Relaxed surfaces of Na2Si7As6 (C2/m)

Miller indices refer to the conventional cell with roughly a = 28.4 Å, b = 3.7 Å, c = 13.6 Å, beta = 99.1°. A slab's termination, or an adsorbate's site, needn't be the most stable one. Unless it was free, the lattice is the bulk crystal's, which may come from another functional.

A (112) slab (48 As, 16 Na and 56 Si atoms), relaxed in r2SCAN+rVV10 with the first 44 atoms held:
120
Lattice="14.1977 0 0 1.2489 15.2966 0 0 0 27.488" pbc="T T F"
As 8.14 2.336 11.602
Si 2.95 7.94 11.892
Na 4.824 12.172 11.894
As 8.762 13.057 11.98
Si 10.519 2.14 12.067
As 10.47 9.586 12.082
Si 10.072 5.598 12.161
Si 0.836 6.885 12.173
As 0.438 2.897 12.253
Si 14.587 10.343 12.267
Na 6.084 0.311 12.441
Si 7.958 4.544 12.443
As 3.395 14.723 12.354
As 2.768 10.148 12.732
As 4.27 2.684 12.945
Si 4.634 6.609 12.895
As 13.74 12.326 13.135
As 13.531 8.391 13.214
Si 2.168 1.581 13.255
Si 1.141 4.877 13.354
Na 13.435 0.061 13.678
Si 6.958 9.51 13.717
Si 3.479 4.756 13.771
Na 11.201 14.205 13.81
Si 9.296 9.389 14.134
Si 8.269 12.685 14.233
As 11.105 5.876 14.274
As 10.896 1.941 14.353
As 6.167 11.582 14.543
Si 5.803 7.658 14.593
As 7.67 4.119 14.756
Si 2.48 9.723 15.045
Na 4.354 13.955 15.047
As 8.292 14.84 15.134
Si 10.049 3.924 15.221
As 10 11.369 15.235
Si 9.602 7.382 15.315
Si 14.564 8.668 15.327
As 14.165 4.68 15.406
Si 14.117 12.126 15.421
As 1.676 1.209 15.508
Na 5.614 2.095 15.594
Si 7.488 6.327 15.596
As 2.298 11.931 15.886
Si 10.234 5.477 7.918
Si 6.665 3.64 7.981
Si 7.987 5.487 8.129
As 7.021 7.658 8.106
Na 11.884 10.618 8.057
As 13.022 13.23 8.29
As 8.402 0.27 8.513
Si 8.999 8.782 8.625
Na 5.728 10.488 8.564
As 1.898 1.129 8.677
As 12.14 1.692 8.717
As 10.997 7.566 8.802
As 8.992 11.063 8.781
Si 11.881 15.097 8.836
Si 10.558 3.487 9.129
As 4.337 12.837 9.138
Na 7.244 13.772 9.059
As 4.441 1.085 9.229
Si 8.374 2.49 9.227
Si 3.533 6.032 9.218
Si 1.563 5.095 9.485
As 3.42 8.344 9.515
Si 5.336 4.635 9.665
Na 1.446 13.254 9.665
Si 1.09 8.48 9.865
As 14 6.518 9.99
As 14.28 10.511 9.966
Si 1.713 2.947 10.238
Si 4.153 14.826 10.158
Si 7.416 7.7 10.516
Si 4.011 2.948 10.618
As 11.772 0.499 10.906
Si 9.805 7.617 10.926
Na 11.678 12.493 10.879
Si 8.712 10.9 11.122
As 11.567 4.098 11.182
Si 6.275 5.827 11.42
As 6.624 9.765 11.397
As 3.814 4.501 16.091
Si 4.162 8.44 16.068
As 13.069 10.168 16.306
Si 1.726 3.366 16.366
Na 12.958 1.773 16.609
Si 0.633 6.65 16.562
As 12.863 13.768 16.582
Si 6.426 11.318 16.87
Si 3.022 6.567 16.972
Si 8.724 11.32 17.25
Si 7.534 14.737 17.33
As 10.355 3.756 17.522
As 10.636 7.748 17.498
Si 9.348 5.787 17.623
Na 8.991 1.012 17.823
Si 5.102 9.631 17.823
As 7.017 5.922 17.973
Si 8.874 9.172 18.003
As 6.101 1.429 18.35
Si 6.905 8.234 18.27
Si 2.063 11.777 18.261
As 5.997 13.182 18.259
Na 3.194 0.495 18.429
Si 14.077 10.779 18.359
As 1.446 3.204 18.707
As 13.638 6.701 18.686
Si 14.003 14.467 18.652
As 12.495 12.575 18.771
As 8.54 13.138 18.81
Na 4.71 3.779 18.924
Si 1.439 5.484 18.863
As 2.036 13.997 18.975
As 11.613 1.037 19.198
Na 12.752 3.649 19.431
As 3.417 6.609 19.382
Si 2.451 8.779 19.359
Si 3.772 10.627 19.507
Si 14.402 8.79 19.57
